Relaxed structures: Pnma SrHfO3(101) on I4/mmm Sr2TiO4(001)

1 cell of SrHfO3(101) on 4 of Sr2TiO4(001), with [10-1] along [010]; the film is strained by −4.7% and −4.9% in the plane and +3.8% along its normal. The learned potential PET-MAD placed the film on the substrate, for up to three pairs of terminations. DFT then relaxed up to 6 Å on each side of the interface, with the rest of the substrate held and the rest of the film rigid, and the same atoms of each slab alone.

The interface (20 Hf, 108 O, 44 Sr and 12 Ti atoms), relaxed in r2SCAN+rVV10:
184
Lattice="7.7626 0 0 0 7.7626 0 0 0 51.2" pbc="T T F"
O 3.874 3.88 6.766
O 7.756 3.88 6.766
O 3.874 7.762 6.766
O 7.756 7.762 6.766
Sr 1.946 1.946 6.933
Sr 5.827 1.946 6.933
Sr 1.946 5.828 6.933
Sr 5.827 5.828 6.933
Ti 0.002 0.004 8.706
O 1.937 0.001 8.72
Ti 3.884 0.004 8.706
O 5.819 0.001 8.72
O 3.878 1.942 8.718
O 7.76 1.942 8.718
Ti 0.002 3.885 8.706
O 1.937 3.882 8.72
Ti 3.884 3.885 8.706
O 5.819 3.882 8.72
O 3.878 5.823 8.718
O 7.76 5.823 8.718
Sr 1.942 1.944 10.565
Sr 5.824 1.944 10.565
Sr 1.942 5.825 10.565
Sr 5.824 5.825 10.565
O 3.876 0.001 10.719
O 7.758 0.001 10.719
O 3.876 3.882 10.719
O 7.758 3.882 10.719
O 1.941 1.941 13.032
O 5.822 1.941 13.032
O 1.941 5.822 13.032
O 5.822 5.822 13.032
Sr 0 0 13.191
Sr 3.881 0 13.191
Sr 0 3.881 13.191
Sr 3.881 3.881 13.191
O 1.941 0 15.022
O 5.822 0 15.022
O 0 1.941 15.022
Ti 1.941 1.941 15.022
O 3.881 1.941 15.022
Ti 5.822 1.941 15.022
O 1.941 3.881 15.022
O 5.822 3.881 15.022
O 0 5.822 15.022
Ti 1.941 5.822 15.022
O 3.881 5.822 15.022
Ti 5.822 5.822 15.022
Sr 0 0 16.853
Sr 3.881 0 16.853
Sr 0 3.881 16.853
Sr 3.881 3.881 16.853
O 1.941 1.941 17.012
O 5.822 1.941 17.012
O 1.941 5.822 17.012
O 5.822 5.822 17.012
O 0.009 0.014 19.316
O 0.008 3.867 19.316
O 3.88 3.89 19.315
O 3.88 7.752 19.315
Sr 1.936 1.941 19.493
Sr 5.824 1.941 19.492
Sr 1.943 5.821 19.493
Sr 5.817 5.822 19.493
Ti 3.879 0.001 21.273
O 5.825 0.029 21.287
O 0.031 1.941 21.318
O 3.852 1.94 21.284
O 1.943 3.912 21.305
Ti 3.882 3.882 21.274
O 5.824 3.851 21.287
Ti 7.76 3.881 21.274
O 3.913 5.821 21.308
O 7.733 5.822 21.275
O 1.944 7.731 21.306
Ti 7.758 7.758 21.273
Sr 1.941 1.941 23.218
Sr 5.814 1.939 23.228
Sr 1.932 5.821 23.225
Sr 5.819 5.823 23.236
O 3.907 0.015 23.265
O 3.905 3.864 23.264
O 7.755 3.915 23.265
O 7.754 7.728 23.265
O 1.945 0.556 25.331
O 7.217 1.941 25.326
O 1.944 3.326 25.334
O 3.323 5.822 25.326
Hf 0.01 0.001 25.375
O 4.417 1.94 25.404
Hf 0.009 3.881 25.374
Hf 3.877 3.887 25.375
O 5.826 4.422 25.398
O 0.55 5.822 25.41
O 5.826 7.223 25.401
Hf 3.877 7.757 25.375
O 0.076 0.06 27.492
Sr 1.933 1.941 27.475
Sr 5.836 1.943 27.455
O 0.069 3.82 27.491
O 3.846 3.95 27.491
Sr 1.941 5.822 27.518
Sr 5.799 5.822 27.494
O 3.84 7.691 27.491
O 5.837 0.541 29.5
O 3.351 1.939 29.511
O 5.837 3.341 29.51
O 7.231 5.822 29.496
Hf 3.906 0.003 29.612
Hf 0.004 3.895 29.611
Hf 3.904 3.876 29.611
Hf 0.004 7.75 29.612
O 0.511 1.941 29.748
O 1.955 4.404 29.695
O 4.425 5.821 29.7
O 1.955 7.242 29.709
Sr 5.887 1.94 31.642
O 4.051 0.16 31.722
Sr 2.041 1.941 31.68
O 4.03 3.713 31.723
O 7.653 4.049 31.725
O 7.636 7.603 31.726
Sr 1.883 5.816 31.765
Sr 5.804 5.822 31.799
O 3.436 5.822 33.637
O 1.955 0.494 33.685
O 7.259 1.941 33.703
O 1.953 3.38 33.699
Hf 3.898 0 33.837
Hf 0.015 3.88 33.839
Hf 3.896 3.881 33.838
Hf 0.015 7.761 33.837
O 5.836 4.374 33.986
O 0.531 5.819 33.98
O 5.837 7.263 34.002
O 4.351 1.94 34.052
Sr 1.994 1.94 35.877
Sr 5.911 1.941 35.916
O 0.158 0.16 35.958
O 0.137 3.713 35.958
O 3.76 4.049 35.96
Sr 1.911 5.822 36.035
Sr 5.752 5.816 36.001
O 3.743 7.603 35.961
O 5.825 0.494 37.92
O 3.366 1.941 37.939
O 5.823 3.38 37.935
O 7.305 5.822 37.873
Hf 0.005 0 38.073
Hf 0.003 3.881 38.073
Hf 3.884 3.88 38.075
Hf 3.885 7.761 38.073
O 1.943 4.374 38.221
O 4.401 5.819 38.216
O 1.943 7.263 38.237
O 0.458 1.94 38.288
Sr 5.863 1.94 40.134
O 3.982 0.118 40.186
Sr 2.003 1.937 40.165
O 3.973 3.76 40.188
O 7.677 4.003 40.189
Sr 1.927 5.815 40.223
Sr 5.837 5.82 40.222
O 7.672 7.638 40.189
O 7.229 1.938 42.217
O 3.369 5.82 42.217
Hf 3.914 0.005 42.341
O 1.962 0.545 42.255
O 1.961 3.33 42.256
Hf 0.017 3.88 42.343
Hf 3.913 3.872 42.342
Hf 0.017 7.758 42.341
O 4.475 1.938 42.413
O 5.842 4.448 42.372
O 0.587 5.819 42.402
O 5.842 7.191 42.374
Sr 1.976 1.938 44.322
O 0.024 0.098 44.419
Sr 5.926 1.937 44.351
O 0.021 3.777 44.421
O 3.848 3.961 44.423
Sr 2.028 5.821 44.351
Sr 5.83 5.818 44.371
O 3.847 7.679 44.422

The strained slab of Pnma SrHfO3(101) alone (20 Hf, 60 O and 20 Sr atoms), relaxed in r2SCAN+rVV10:
100
Lattice="7.7626 0 0 0 7.7626 0 0 0 33.6" pbc="T T F"
O 1.904 0.206 6.905
O 1.903 3.676 6.907
O 5.782 4.145 7.221
O 5.782 7.501 7.234
Hf 0.026 0.002 7.517
Hf 0.024 3.881 7.514
Hf 3.81 3.894 7.507
Hf 3.809 7.751 7.51
O 7.46 1.941 7.664
O 3.519 5.822 7.796
O 3.965 1.941 7.878
O 0.166 5.822 7.96
Sr 5.763 5.823 9.417
Sr 1.956 1.943 9.55
Sr 5.815 1.942 9.507
O 0.159 0.145 9.571
O 0.149 3.738 9.57
O 3.796 3.944 9.581
O 3.787 7.7 9.582
Sr 1.907 5.823 9.695
O 7.25 5.823 11.461
O 5.836 0.541 11.557
O 3.348 1.94 11.597
O 5.836 3.34 11.568
Hf 3.907 0.002 11.69
Hf 3.906 3.879 11.689
Hf 7.761 3.89 11.682
Hf 7.761 7.756 11.683
O 1.953 4.391 11.811
O 4.434 5.821 11.764
O 1.953 7.254 11.825
O 0.501 1.942 11.86
Sr 5.886 1.941 13.714
O 4.05 0.161 13.795
Sr 2.04 1.942 13.753
O 4.029 3.714 13.795
O 7.652 4.05 13.797
Sr 1.881 5.817 13.838
O 7.635 7.603 13.798
Sr 5.803 5.822 13.872
O 3.435 5.822 15.709
O 1.954 0.495 15.757
O 7.258 1.942 15.776
O 1.952 3.381 15.771
Hf 0.014 0 15.91
Hf 3.897 0.001 15.91
Hf 0.014 3.881 15.912
Hf 3.895 3.882 15.91
O 4.35 1.941 16.125
O 5.835 4.375 16.058
O 0.53 5.82 16.053
O 5.835 7.263 16.074
Sr 1.993 1.941 17.95
O 0.157 0.161 18.03
Sr 5.91 1.942 17.988
O 0.136 3.714 18.031
O 3.759 4.05 18.033
O 3.742 7.603 18.034
Sr 1.91 5.822 18.108
Sr 5.751 5.817 18.074
O 7.304 5.822 19.945
O 5.824 0.495 19.993
O 3.365 1.942 20.011
O 5.822 3.381 20.007
Hf 0.004 0.001 20.145
Hf 3.883 0 20.146
Hf 0.002 3.882 20.146
Hf 3.883 3.881 20.147
O 1.942 4.375 20.294
O 4.4 5.82 20.289
O 1.942 7.263 20.31
O 0.456 1.941 20.36
Sr 2.002 1.938 22.237
Sr 5.862 1.941 22.206
O 3.981 0.119 22.259
O 3.972 3.761 22.261
O 7.676 4.004 22.262
Sr 1.926 5.816 22.296
Sr 5.835 5.821 22.295
O 7.67 7.638 22.262
O 1.961 0.546 24.327
O 7.228 1.939 24.289
O 1.96 3.331 24.328
O 3.368 5.821 24.29
Hf 3.913 0.006 24.413
Hf 0.016 3.881 24.415
Hf 3.911 3.873 24.415
O 5.841 4.449 24.444
O 5.841 7.192 24.447
Hf 0.016 7.759 24.414
O 4.474 1.939 24.485
O 0.586 5.82 24.474
Sr 1.974 1.939 26.394
Sr 5.925 1.938 26.424
Sr 2.027 5.822 26.423
Sr 5.828 5.819 26.443
O 0.023 0.099 26.492
O 0.02 3.778 26.493
O 3.847 3.962 26.495
O 3.845 7.68 26.494

The interface (20 Hf, 108 O, 44 Sr and 12 Ti atoms), relaxed in r2SCAN+rVV10:
184
Lattice="7.7626 0 0 0 7.7626 0 0 0 51.84" pbc="T T F"
O 3.874 3.88 6.768
O 7.756 3.88 6.768
O 3.874 7.762 6.768
O 7.756 7.762 6.768
Sr 1.946 1.946 6.934
Sr 5.827 1.946 6.934
Sr 1.946 5.828 6.934
Sr 5.827 5.828 6.934
Ti 0.002 0.004 8.708
O 1.937 0.001 8.722
Ti 3.884 0.004 8.708
O 5.819 0.001 8.722
O 3.878 1.942 8.72
O 7.76 1.942 8.72
Ti 0.002 3.885 8.708
O 1.937 3.882 8.722
Ti 3.884 3.885 8.708
O 5.819 3.882 8.722
O 3.878 5.823 8.72
O 7.76 5.823 8.72
Sr 1.942 1.944 10.566
Sr 5.824 1.944 10.566
Sr 1.942 5.825 10.566
Sr 5.824 5.825 10.566
O 3.876 0.001 10.721
O 7.758 0.001 10.721
O 3.876 3.882 10.721
O 7.758 3.882 10.721
O 1.941 1.941 13.034
O 5.822 1.941 13.034
O 1.941 5.822 13.034
O 5.822 5.822 13.034
Sr 0 0 13.193
Sr 3.881 0 13.193
Sr 0 3.881 13.193
Sr 3.881 3.881 13.193
O 1.941 0 15.024
O 5.822 0 15.024
O 0 1.941 15.024
Ti 1.941 1.941 15.024
O 3.881 1.941 15.024
Ti 5.822 1.941 15.024
O 1.941 3.881 15.024
O 5.822 3.881 15.024
O 0 5.822 15.024
Ti 1.941 5.822 15.024
O 3.881 5.822 15.024
Ti 5.822 5.822 15.024
Sr 0 0 16.855
Sr 3.881 0 16.855
Sr 0 3.881 16.855
Sr 3.881 3.881 16.855
O 1.941 1.941 17.013
O 5.822 1.941 17.013
O 1.941 5.822 17.013
O 5.822 5.822 17.013
O 0 3.878 19.32
O 3.888 3.88 19.319
O 0.006 7.76 19.321
O 3.88 7.758 19.32
Sr 1.941 1.941 19.482
Sr 5.822 1.943 19.482
Sr 1.942 5.822 19.482
Sr 5.822 5.821 19.482
Ti 0.002 0.001 21.304
Ti 3.884 0 21.304
O 0.002 1.938 21.307
O 3.883 1.938 21.305
Ti 0 3.882 21.304
O 1.944 3.88 21.3
Ti 3.88 3.881 21.304
O 5.825 3.879 21.311
O 0.002 5.82 21.306
O 3.884 5.82 21.308
O 1.942 7.76 21.312
O 5.824 7.761 21.302
Sr 1.937 1.938 23.138
Sr 5.827 1.937 23.138
Sr 1.937 5.825 23.138
Sr 5.828 5.825 23.137
O 0.014 3.879 23.284
O 3.877 3.876 23.281
O 3.893 7.762 23.286
O 7.758 7.759 23.288
O 1.935 1.893 25.642
O 5.868 1.962 25.641
O 5.862 5.795 25.64
O 1.94 5.864 25.641
Sr 3.881 3.882 25.732
Sr 7.738 3.879 25.748
Sr 3.854 7.761 25.749
Sr 0.001 0.001 25.763
O 3.893 2.476 27.734
O 1.413 3.879 27.73
O 3.892 5.284 27.741
O 5.282 7.76 27.736
Hf 1.956 1.943 27.771
Hf 5.822 1.928 27.768
Hf 1.956 5.816 27.77
Hf 5.823 5.831 27.767
O 0.01 6.341 27.843
O 0.011 1.419 27.851
O 6.335 3.879 27.857
O 2.473 7.761 27.86
O 5.756 1.831 29.902
O 2.067 2.05 29.899
Sr 0.031 3.881 29.871
Sr 3.905 3.88 29.869
O 2.056 5.707 29.898
O 5.766 5.925 29.901
Sr 7.734 7.76 29.931
Sr 3.87 7.759 29.956
O 1.511 7.76 31.815
O 0.03 2.432 31.863
O 5.333 3.879 31.881
O 0.028 5.318 31.877
Hf 1.973 1.938 32.016
Hf 5.852 1.937 32.016
Hf 1.971 5.819 32.016
Hf 5.852 5.818 32.017
O 3.911 1.438 32.18
O 2.425 3.878 32.23
O 3.911 6.312 32.164
O 6.369 7.757 32.159
O 1.818 1.778 34.14
O 5.995 2.098 34.136
Sr 0.068 3.878 34.056
Sr 3.986 3.879 34.094
O 5.974 5.651 34.137
O 1.834 5.987 34.139
Sr 3.827 7.754 34.179
Sr 7.748 7.76 34.213
O 3.9 2.432 36.099
O 1.44 3.879 36.117
O 3.897 5.318 36.113
O 5.38 7.76 36.051
Hf 1.959 1.937 36.251
Hf 5.842 1.938 36.251
Hf 1.959 5.818 36.253
Hf 5.84 5.819 36.252
O 0.018 1.438 36.416
O 0.018 6.312 36.4
O 2.475 7.757 36.394
O 6.295 3.878 36.466
Sr 0.092 3.879 38.33
Sr 3.938 3.878 38.291
O 5.687 1.778 38.375
O 2.102 2.098 38.372
O 2.081 5.651 38.372
O 5.704 5.987 38.374
Sr 3.855 7.76 38.449
Sr 7.696 7.754 38.415
O 0.006 2.432 40.334
O 0.004 5.318 40.349
O 1.487 7.76 40.286
O 5.31 3.879 40.353
Hf 1.963 1.941 40.478
Hf 5.821 1.938 40.474
Hf 1.961 5.814 40.48
Hf 5.821 5.819 40.476
O 3.891 1.403 40.589
O 3.89 6.352 40.58
O 6.376 7.76 40.618
O 2.455 3.878 40.731
Sr 0.053 3.878 42.508
O 1.843 1.763 42.597
O 5.921 2.063 42.587
O 5.915 5.691 42.588
O 1.845 5.991 42.597
Sr 3.898 7.758 42.632
Sr 3.927 3.875 42.749
Sr 7.746 7.758 42.712
O 1.709 3.876 44.281
O 5.63 7.758 44.303
O 6.364 3.877 44.544
Hf 1.959 1.915 44.629
Hf 5.897 1.959 44.631
Hf 1.959 5.838 44.629
Hf 5.896 5.796 44.632
O 2.455 7.757 44.626
O 3.947 2.311 44.855
O 3.946 5.438 44.857
O 0.062 1.554 45.06
O 0.062 6.195 45.062

The strained slab of Pnma SrHfO3(101) alone (20 Hf, 60 O and 20 Sr atoms), relaxed in r2SCAN+rVV10:
100
Lattice="7.7626 0 0 0 7.7626 0 0 0 33.6" pbc="T T F"
O 1.938 1.862 7.106
O 5.883 1.99 7.103
O 5.875 5.767 7.103
O 1.948 5.895 7.105
Sr 0 0.002 7.217
Sr 3.824 0 7.19
Sr 3.894 3.885 7.164
Sr 7.717 3.879 7.188
O 3.891 2.508 9.148
O 1.381 3.88 9.139
O 5.253 7.761 9.139
Hf 1.954 1.944 9.191
Hf 5.819 1.93 9.188
O 3.891 5.253 9.157
Hf 1.954 5.817 9.19
Hf 5.82 5.83 9.188
O 0.009 1.392 9.277
O 6.361 3.88 9.287
O 0.009 6.369 9.268
O 2.499 7.761 9.29
O 5.75 1.828 11.335
O 2.068 2.056 11.332
Sr 0.036 3.882 11.309
Sr 3.907 3.88 11.308
O 2.056 5.703 11.332
O 5.761 5.93 11.334
Sr 3.868 7.76 11.398
Sr 7.732 7.76 11.371
O 0.029 2.433 13.298
O 5.332 3.88 13.316
O 0.026 5.319 13.312
O 1.509 7.761 13.25
Hf 1.971 1.939 13.45
Hf 5.851 1.938 13.451
Hf 1.969 5.82 13.451
Hf 5.85 5.819 13.452
O 3.91 1.439 13.615
O 3.91 6.313 13.599
O 6.367 7.758 13.594
O 2.424 3.879 13.665
Sr 0.067 3.879 15.49
Sr 3.984 3.88 15.529
O 1.816 1.779 15.575
O 5.993 2.099 15.571
O 5.972 5.652 15.572
O 1.833 5.988 15.573
Sr 3.825 7.755 15.614
Sr 7.747 7.76 15.648
O 3.898 2.433 17.534
O 3.896 5.319 17.548
O 5.379 7.761 17.486
O 1.439 3.88 17.552
Hf 1.958 1.938 17.686
Hf 5.84 1.939 17.686
Hf 1.957 5.819 17.688
Hf 5.839 5.82 17.686
O 0.016 6.313 17.835
O 2.474 7.758 17.829
O 0.017 1.439 17.851
O 6.293 3.879 17.901
Sr 3.936 3.879 19.726
O 5.686 1.779 19.81
O 2.1 2.099 19.807
Sr 0.091 3.88 19.765
O 2.079 5.652 19.807
O 5.702 5.988 19.809
Sr 7.695 7.755 19.85
Sr 3.854 7.76 19.884
O 1.485 7.761 21.721
O 0.005 2.433 21.769
O 5.308 3.88 21.788
O 0.003 5.319 21.783
Hf 1.962 1.942 21.913
Hf 5.819 1.939 21.909
Hf 1.959 5.815 21.915
Hf 5.819 5.82 21.911
O 3.89 1.404 22.024
O 3.889 6.352 22.015
O 6.375 7.761 22.053
O 2.454 3.879 22.166
Sr 0.051 3.879 23.943
O 1.842 1.764 24.032
O 5.92 2.064 24.022
O 5.914 5.692 24.023
O 1.844 5.992 24.032
Sr 3.896 7.758 24.067
Sr 7.744 7.759 24.146
Sr 3.925 3.876 24.184
O 1.708 3.877 25.716
O 5.628 7.758 25.738
O 6.362 3.878 25.979
Hf 1.957 1.915 26.063
Hf 5.896 1.959 26.066
Hf 1.957 5.839 26.064
Hf 5.894 5.796 26.067
O 2.454 7.758 26.061
O 3.946 2.312 26.29
O 3.945 5.438 26.292
O 0.06 1.555 26.494
O 0.06 6.196 26.497
